Relaxed surfaces of TiCuGa2 (P4/mmm)

Miller indices refer to the conventional cell with roughly a = 4.0 Å, c = 3.7 Å. A slab's termination, or an adsorbate's site, needn't be the most stable one. Unless it was free, the lattice is the bulk crystal's, which may come from another functional.

A (111) slab (4 Cu, 8 Ga and 4 Ti atoms), relaxed in RPBE:
16
Lattice="5.5174 0 0 2.6436 4.8428 0 0 0 21.4989" pbc="T T F"
Cu 1.49 0.884 7.246
Ga 4.316 0.874 7.168
Ga 2.835 3.37 7.168
Ti 5.595 3.32 7.608
Ti 2.802 1.663 9.423
Ga 5.579 1.638 9.671
Ga 4.111 4.112 9.671
Cu 6.995 4.151 9.672
Ga 3.043 0.204 11.828
Cu 4.27 2.534 11.827
Ga 1.637 2.573 11.828
Ti 0.302 0.179 12.076
Ti 5.669 3.364 13.89
Cu 1.614 0.958 14.253
Ga 4.305 0.968 14.331
Ga 2.912 3.315 14.331

A (111) slab with H added as an adsorbate (4 Cu, 8 Ga, 1 H and 4 Ti atoms), relaxed in RPBE with the first 8 atoms held:
17
Lattice="5.5174 0 0 2.6436 4.8428 0 0 0 21.4989" pbc="T T F"
Ga 4.316 0.874 5.918
Ga 2.835 3.37 5.918
Cu 1.49 0.884 5.996
Ti 5.595 3.32 6.358
Ti 2.802 1.663 8.173
Ga 5.579 1.638 8.421
Ga 4.111 4.112 8.421
Cu 6.995 4.151 8.422
Ga 3.044 0.212 10.588
Cu 4.29 2.548 10.576
Ga 1.632 2.568 10.576
Ti 0.295 0.164 10.797
Ti 5.742 3.392 12.679
Cu 1.638 0.942 13.047
Ga 2.973 3.303 13.03
Ga 4.489 1.033 13.074
H 2.96 0.101 13.826

A (111) slab with H added as an adsorbate (4 Cu, 8 Ga, 1 H and 4 Ti atoms), relaxed in RPBE with the first 8 atoms held:
17
Lattice="5.5174 0 0 2.6436 4.8428 0 0 0 21.4989" pbc="T T F"
Ga 4.316 0.874 5.918
Ga 2.835 3.37 5.918
Cu 1.49 0.884 5.996
Ti 5.595 3.32 6.358
Ti 2.802 1.663 8.173
Ga 5.579 1.638 8.421
Ga 4.111 4.112 8.421
Cu 6.995 4.151 8.422
Cu 4.302 2.553 10.537
Ga 3.017 0.195 10.591
Ga 1.617 2.555 10.591
Ti 0.255 0.152 10.817
Ti 5.726 3.398 12.707
Cu 1.577 0.936 12.97
Ga 4.311 1.015 13.045
Ga 2.956 3.298 13.045
H 6.89 4.088 14.023
